Relaxed structures from a DFT study of these cases:
- an N dangling bond (backed by two Si) with S in place of the N near the interface of Si4O5N2 on Si(001)
- an N dangling bond (backed by two Si) near the interface of Si4O5N2 on Si(001)

They can include metastable forms and reference structures, such as a clean host or a free molecule. Learned potentials proposed many of the starting structures, and made any amorphous part.

A periodic cell (H5N21O54SSi154), relaxed in r2SCAN:
235
Lattice="11.5491 0 0 0 11.5491 0 -0.5436 -0.5228 28.8671" pbc="T T T"
O 10.889 7.298 0.134
O 0.39 11.345 0.302
O 3.296 11.327 0.333
Si 10.295 11.414 0.496
Si 9.278 3.84 0.561
O 5.137 6.012 0.595
Si 4.938 11.244 0.635
Si 2.145 3.548 0.696
Si 4.563 7.525 0.655
Si 5.145 3.257 0.859
Si 9.451 7.44 0.987
Si 2.262 7.582 1.016
Si 1.837 11.346 1.127
Si 9.551 1.785 1.807
O 5.536 8.059 1.849
Si 5.451 5.224 2.042
Si 1.777 5.527 2.04
Si 9.539 9.571 1.951
Si 5.47 1.437 2.161
Si 9.375 5.513 2.221
Si 1.813 1.811 2.258
Si 5.522 9.653 2.292
Si 1.808 9.416 2.381
Si 7.576 1.715 3.267
Si 11.329 1.848 3.425
Si 7.382 5.594 3.41
Si 11.388 5.559 3.438
Si 7.607 9.645 3.388
Si 3.637 5.559 3.516
Si 11.324 9.447 3.51
Si 3.679 1.713 3.649
Si 3.676 9.561 3.745
Si 7.489 3.645 4.736
Si 7.489 7.601 4.702
Si 7.574 -0.074 4.819
Si 11.342 7.497 4.818
Si 11.345 11.436 4.788
Si 3.688 3.682 4.922
Si 11.365 3.698 4.864
Si 3.688 7.51 4.882
Si 3.627 11.437 5.065
Si 9.395 7.529 6.14
Si 1.734 3.68 6.241
Si 5.637 3.669 6.218
Si 9.404 3.697 6.169
Si 1.724 7.532 6.191
Si 5.634 7.552 6.186
Si 5.65 11.421 6.224
Si 9.464 11.435 6.2
Si 1.651 11.428 6.26
Si 9.411 5.627 7.545
Si 1.699 9.47 7.542
Si 9.434 9.473 7.516
Si 1.715 1.777 7.615
Si 5.621 1.764 7.595
Si 9.447 1.789 7.574
Si 1.736 5.626 7.581
Si 5.643 5.624 7.554
Si 5.613 9.478 7.555
Si 3.674 1.753 8.921
Si 7.53 1.759 8.947
Si 3.692 5.633 8.916
Si 11.348 5.632 8.93
Si 3.643 9.495 8.872
Si 7.531 9.488 8.916
Si 11.349 9.483 8.91
Si 11.358 1.779 8.962
Si 7.527 5.63 8.953
Si -0.178 -0.161 10.315
Si 3.657 -0.167 10.284
Si 7.521 -0.159 10.323
Si -0.178 3.697 10.297
Si 3.682 3.678 10.26
Si 7.519 3.682 10.278
Si -0.177 7.586 10.278
Si 3.658 7.597 10.255
Si 7.528 7.582 10.285
Si 9.435 3.647 11.62
Si 1.77 3.661 11.636
Si 5.595 3.688 11.63
Si 9.46 7.608 11.634
Si 5.58 7.663 11.612
Si 1.763 -0.168 11.688
Si 5.562 -0.156 11.664
Si 9.454 -0.152 11.686
Si 1.747 7.562 11.657
Si 9.48 5.616 12.846
Si 5.537 5.699 12.849
Si 5.564 1.763 13.019
Si 1.758 5.59 12.964
Si 1.748 1.76 13.061
Si 9.445 1.764 13.059
Si 1.807 9.467 13.081
Si 5.616 9.528 13.113
Si 9.449 9.498 13.078
Si 7.515 5.78 14.045
Si -0.211 5.439 14.249
Si 3.697 5.678 14.312
Si -0.18 1.713 14.444
Si 7.483 1.732 14.383
Si 3.676 1.818 14.439
Si -0.149 9.425 14.398
Si 3.717 9.466 14.531
Si 7.557 9.633 14.518
Si 7.332 3.865 15.291
Si -0.12 7.367 15.522
Si 7.53 7.557 15.591
Si -0.174 -0.234 15.811
Si 3.744 -0.092 15.821
Si -0.258 3.617 15.839
Si 3.618 3.814 15.751
Si 3.739 7.479 15.876
Si 7.63 -0.004 16.059
Si 9.074 3.866 16.751
Si 5.629 4.452 16.807
Si 9.491 7.095 16.768
Si 1.688 6.887 16.926
Si 1.757 0.177 17.029
H 1.735 1.675 17.041
Si 5.785 6.806 16.954
Si 1.71 4.376 17.069
Si 5.592 -0.027 17.316
N 9.294 5.439 17.406
Si 9.693 -0.032 17.478
O 8.314 2.768 17.786
O 1.371 7.863 18.219
O 5.38 10.119 18.206
N 5.664 1.351 18.442
O 6.051 3.962 18.354
N 9.783 7.647 18.406
O 10.261 1.122 18.532
O 6.291 6.985 18.512
O 9.479 10.246 18.466
Si 6.913 2.608 18.617
O 1.999 3.708 18.55
Si 9.716 6.018 18.938
Si 1.862 -0.051 19.365
O 11.152 5.452 19.441
Si 9.398 8.944 19.421
O 3.432 8.672 19.541
Si 4.442 9.945 19.546
N 3.577 -0.098 19.619
Si 1.824 8.382 19.676
Si 4.556 1.325 19.81
Si 7.152 7.071 19.887
Si 10.887 1.321 20.036
N 1.064 1.487 19.953
Si 1.94 3.039 20.032
N 7.811 8.675 20.017
O 7.417 2.328 20.119
N 8.504 5.939 20.117
N 1.205 9.993 20.059
N 3.498 2.53 20.583
O 1.39 7.102 20.662
O 7.569 -0.295 20.823
Si 0.469 5.71 20.797
O 10.388 9.024 20.759
O 5.42 9.708 20.81
O 10.624 -0.009 20.911
O 10.172 2.5 20.89
H 6.163 6.839 20.941
O 1.34 4.3 20.966
Si 7.022 9.751 21.072
Si -0.086 10.19 21.184
Si 7.065 1.197 21.251
N 5.383 1.167 21.364
Si 9.047 5.668 21.72
N 10.785 5.906 22.008
H 2.918 0.529 22.097
Si 3.893 1.622 22.093
O 8.692 4.176 22.198
Si 9.282 2.684 22.26
O 8.027 1.664 22.46
O 8.134 6.721 22.55
O 7.299 9.268 22.609
O 0.553 10.361 22.677
Si 7.216 7.807 23.304
O 5.628 7.415 23.377
O 10.205 2.459 23.558
O 3.941 2.056 23.667
H 1.329 4.796 23.721
Si 11.024 6.224 23.684
O 10.834 7.813 24.006
Si 1.017 10.892 24.166
N 0.909 5.512 24.299
O 2.525 -0.072 24.37
O 3.212 8.104 24.352
O 9.743 5.608 24.474
O 0.059 0.553 24.621
Si 4.691 7.521 24.695
S 7.106 4.521 24.829
Si 3.572 1.045 24.93
Si 10.496 1.674 24.935
N 7.817 7.741 24.913
N 0.88 9.504 25.155
Si 8.432 6.112 25.277
Si 10.903 8.775 25.318
O 4.908 0.285 25.445
O 4.553 6.049 25.407
O 9.774 9.921 25.416
O 9.213 0.931 25.593
Si 2.189 8.509 25.569
N 5.371 8.627 25.823
O 11.026 2.778 25.977
Si 1.341 5.557 25.973
Si 7.051 8.835 26.034
N 7.267 10.558 26.032
O 2.987 1.933 26.153
Si 5.628 5.11 26.204
O 1.805 7.084 26.249
Si 8.897 11.027 26.235
O 2.442 4.456 26.42
Si 5.927 -0.075 26.671
O 10.85 7.895 26.669
O 2.958 9.381 26.68
N 5.014 3.661 26.874
N 8.846 6.136 26.922
N -0.014 5.252 26.999
Si 3.335 3.257 27.058
Si 4.455 9.099 27.186
O 6.478 1.304 27.328
Si -0.422 3.615 27.345
O 6.275 6.008 27.398
Si 10.437 6.503 27.4
O 7.443 8.362 27.544
O 9.229 11.014 27.827
Si 7.607 6.773 27.93
N 5.101 10.536 27.897
Si 6.033 2.741 27.973
O 0.664 2.839 28.246
O 4.386 7.876 28.224
O 9.82 3.59 28.264
O 7.37 3.459 28.533
H 1.185 7.301 28.534
N 3.133 2.953 28.77

A periodic cell (H5N21O54SSi154), relaxed in HSE06:
235
Lattice="11.5491 0 0 0 11.5491 0 -0.5436 -0.5228 28.8671" pbc="T T T"
O 10.891 7.287 0.127
O 0.384 11.345 0.325
O 3.291 11.32 0.349
Si 10.292 11.412 0.515
Si 9.28 3.827 0.563
O 5.136 6.019 0.613
Si 4.931 11.241 0.64
Si 2.147 3.554 0.702
Si 4.563 7.53 0.677
Si 5.131 3.266 0.861
Si 9.457 7.436 0.979
Si 2.263 7.578 1.041
Si 1.834 11.345 1.141
Si 9.556 1.783 1.823
O 5.536 8.063 1.868
Si 9.544 9.564 1.96
Si 5.447 5.227 2.054
Si 1.783 5.524 2.061
Si 5.464 1.44 2.16
Si 9.379 5.509 2.217
Si 1.819 1.814 2.265
Si 5.52 9.655 2.303
Si 1.808 9.416 2.396
Si 7.574 1.714 3.269
Si 11.335 1.849 3.433
Si 7.386 5.59 3.413
Si 11.387 5.556 3.444
Si 7.61 9.642 3.393
Si 3.639 5.561 3.531
Si 11.324 9.445 3.521
Si 3.683 1.714 3.656
Si 3.677 9.564 3.755
Si 7.492 3.642 4.739
Si 7.492 7.598 4.703
Si 7.577 -0.074 4.821
Si 11.344 7.494 4.824
Si 11.348 11.437 4.793
Si 3.693 3.681 4.93
Si 11.367 3.698 4.872
Si 3.69 7.513 4.89
Si 3.63 11.44 5.073
Si 9.395 7.527 6.143
Si 9.466 -0.113 6.201
Si 1.738 3.68 6.244
Si 5.641 3.668 6.222
Si 9.405 3.696 6.172
Si 1.725 7.531 6.196
Si 5.638 7.552 6.189
Si 5.655 11.421 6.226
Si 1.652 11.428 6.263
Si 9.413 5.626 7.546
Si 1.701 9.47 7.543
Si 9.437 9.473 7.515
Si 1.717 1.777 7.617
Si 5.625 1.762 7.596
Si 9.449 1.788 7.575
Si 1.739 5.626 7.584
Si 5.646 5.624 7.555
Si 5.617 9.478 7.555
Si 3.677 1.751 8.919
Si 7.534 1.757 8.947
Si 3.696 5.633 8.916
Si 11.349 5.632 8.929
Si 3.646 9.495 8.87
Si 7.535 9.489 8.915
Si 11.351 9.484 8.908
Si 11.36 1.779 8.962
Si 7.53 5.63 8.953
Si -0.175 -0.162 10.313
Si 3.66 -0.168 10.282
Si 7.525 -0.16 10.322
Si -0.175 3.697 10.294
Si 3.685 3.677 10.256
Si 7.522 3.681 10.275
Si -0.175 7.587 10.274
Si 3.66 7.598 10.252
Si 7.532 7.583 10.283
Si 9.438 3.647 11.615
Si 1.773 3.662 11.63
Si 5.598 3.686 11.623
Si 9.463 7.611 11.629
Si 5.583 7.665 11.606
Si 1.765 -0.168 11.684
Si 5.566 -0.158 11.66
Si 9.457 -0.152 11.683
Si 1.749 7.564 11.652
Si 9.485 5.617 12.837
Si 5.54 5.697 12.835
Si 5.567 1.763 13.011
Si 1.761 5.591 12.956
Si 1.751 1.762 13.053
Si 9.448 1.766 13.052
Si 1.808 9.466 13.076
Si 5.619 9.527 13.108
Si 9.451 9.499 13.074
Si 7.517 5.781 14.028
Si -0.207 5.443 14.24
Si 3.703 5.677 14.298
Si -0.178 1.718 14.434
Si 7.485 1.732 14.374
Si 3.679 1.819 14.428
Si -0.147 9.426 14.393
Si 3.718 9.464 14.523
Si 7.559 9.634 14.512
Si 7.337 3.869 15.275
Si -0.117 7.367 15.518
Si 7.534 7.55 15.574
Si 3.621 3.815 15.735
Si -0.175 -0.227 15.8
Si 3.741 -0.092 15.808
Si -0.256 3.624 15.826
Si 3.748 7.472 15.86
Si 7.627 0 16.051
Si 9.074 3.87 16.74
Si 5.633 4.452 16.787
Si 9.49 7.087 16.757
Si 5.795 6.803 16.942
Si 1.699 6.881 16.91
Si 1.756 0.195 17.013
H 1.734 1.694 17.004
Si 1.715 4.376 17.052
Si 5.584 -0.02 17.306
N 9.298 5.437 17.404
Si 9.691 -0.027 17.468
O 8.305 2.765 17.76
O 1.398 7.852 18.208
O 5.373 10.131 18.197
O 6.048 3.957 18.33
N 5.654 1.357 18.426
N 9.769 7.65 18.39
O 9.476 10.245 18.442
O 10.256 1.119 18.529
O 1.996 3.713 18.535
O 6.306 6.988 18.496
Si 6.908 2.606 18.596
Si 9.712 6.027 18.933
Si 1.861 -0.041 19.349
O 11.146 5.47 19.442
Si 9.398 8.951 19.405
O 3.438 8.682 19.539
Si 4.441 9.958 19.538
N 3.574 -0.088 19.604
Si 1.834 8.385 19.663
Si 4.551 1.335 19.794
N 1.063 1.494 19.936
Si 7.158 7.083 19.875
Si 10.889 1.318 20.03
Si 1.936 3.048 20.017
N 7.814 8.687 20.01
N 1.212 9.997 20.037
O 7.415 2.321 20.094
N 8.506 5.954 20.116
N 3.491 2.533 20.571
O 1.392 7.112 20.652
O 10.398 9.03 20.731
O 7.565 -0.29 20.835
Si 0.469 5.724 20.79
O 5.421 9.722 20.797
O 10.64 -0.012 20.901
O 10.173 2.483 20.899
O 1.338 4.312 20.948
H 6.162 6.856 20.926
Si 7.02 9.756 21.068
Si 7.059 1.205 21.236
Si -0.073 10.188 21.167
N 5.378 1.18 21.342
Si 9.05 5.678 21.717
N 10.787 5.923 22.005
H 2.921 0.524 22.08
Si 3.89 1.623 22.077
O 8.71 4.18 22.186
Si 9.278 2.683 22.26
O 8.009 1.684 22.446
O 8.123 6.715 22.55
O 7.287 9.259 22.6
O 0.565 10.351 22.66
Si 7.204 7.803 23.3
O 5.618 7.415 23.379
O 10.18 2.445 23.57
O 3.945 2.046 23.652
H 1.343 4.827 23.704
Si 11.018 6.231 23.683
O 10.826 7.816 24.015
Si 1.015 10.884 24.152
N 0.898 5.512 24.298
O 2.514 -0.061 24.359
O 3.211 8.092 24.359
O 9.733 5.616 24.461
O 0.042 0.534 24.6
Si 4.691 7.517 24.702
S 7.107 4.527 24.829
Si 3.573 1.044 24.919
Si 10.49 1.656 24.938
N 7.803 7.743 24.909
N 0.883 9.498 25.146
Si 8.427 6.12 25.269
Si 10.906 8.771 25.328
O 4.897 0.272 25.441
O 4.564 6.047 25.413
O 9.77 9.907 25.45
O 9.216 0.913 25.611
Si 2.186 8.496 25.571
N 5.364 8.624 25.832
O 11.034 2.748 25.985
Si 1.334 5.549 25.968
Si 7.043 8.834 26.037
N 7.26 10.555 26.045
O 3.002 1.94 26.141
Si 5.636 5.111 26.21
O 1.801 7.072 26.248
Si 8.893 11.017 26.259
O 2.437 4.451 26.413
Si 5.911 -0.082 26.672
O 10.868 7.884 26.671
O 2.951 9.362 26.686
N 5.017 3.665 26.88
N 8.85 6.145 26.91
N -0.023 5.237 26.989
Si 3.337 3.261 27.053
Si 4.447 9.092 27.196
O 6.448 1.299 27.329
Si -0.43 3.602 27.344
O 6.287 5.999 27.406
Si 10.44 6.496 27.395
O 7.439 8.358 27.541
Si 7.615 6.773 27.923
N 5.087 10.531 27.901
O 9.219 11.009 27.851
Si 6.022 2.736 27.979
O 9.803 3.574 28.248
O 4.381 7.882 28.248
O 0.648 2.85 28.269
O 7.362 3.429 28.555
H 1.19 7.281 28.555
N 3.126 2.961 28.764
